Relaxed structures from a DFT study of gaseous Ni(MeCp)(OH); name: hydroxo(methylcyclopentadienyl)nickel

They can include metastable forms and fragments. An ion may have rearranged or come apart. Learned potentials proposed many of the starting structures.

The neutral form of Ni(MeCp)(OH) (6 C, 8 H, 1 Ni and 1 O atoms, triplet), relaxed in ωB97X-D3(BJ):
16
pbc="F F F"
Ni -0.755 -1.147 -0.405
C 0.497 0.439 -1.17
C 0.274 0.675 0.221
C -0.375 1.886 0.826
C 0.804 -0.445 0.928
C 1.35 -1.363 -0.017
C 1.16 -0.814 -1.316
H 0.191 1.102 -1.98
H -0.876 1.637 1.774
H 0.375 2.666 1.038
H -1.124 2.318 0.145
H 0.772 -0.582 2.01
H 1.816 -2.321 0.215
H 1.456 -1.277 -2.258
O -2.446 -1.617 -0.258
H -3.119 -1.156 0.247

The cation of Ni(MeCp)(OH) (6 C, 8 H, 1 Ni and 1 O atoms, charge +1, doublet), relaxed in ωB97X-D3(BJ):
16
pbc="F F F"
Ni -0.698 -1.164 -0.342
C 0.483 0.386 -1.213
C 0.218 0.617 0.204
C -0.481 1.788 0.784
C 0.851 -0.467 0.95
C 1.417 -1.341 0.027
C 1.187 -0.81 -1.321
H 0.141 1.024 -2.029
H -0.946 1.547 1.75
H 0.277 2.573 0.966
H -1.227 2.202 0.092
H 0.833 -0.577 2.035
H 1.926 -2.28 0.253
H 1.5 -1.295 -2.248
O -2.365 -1.349 -0.124
H -3.116 -0.851 0.216

The anion of Ni(MeCp)(OH) (6 C, 8 H, 1 Ni and 1 O atoms, charge -1, doublet), relaxed in ωB97X-D3(BJ):
16
pbc="F F F"
Ni -1.284 -0.569 -0.28
C 0.573 0.525 -1.038
C 0.248 0.65 0.353
C -0.183 1.91 1.06
C 0.625 -0.586 0.973
C 1.257 -1.409 -0.009
C 1.225 -0.73 -1.238
H 0.443 1.31 -1.787
H -0.773 1.676 1.962
H 0.686 2.52 1.375
H -0.813 2.536 0.407
H 0.543 -0.805 2.041
H 1.621 -2.427 0.154
H 1.56 -1.125 -2.2
O -2.932 -1.322 -0.651
H -2.797 -2.153 -1.12
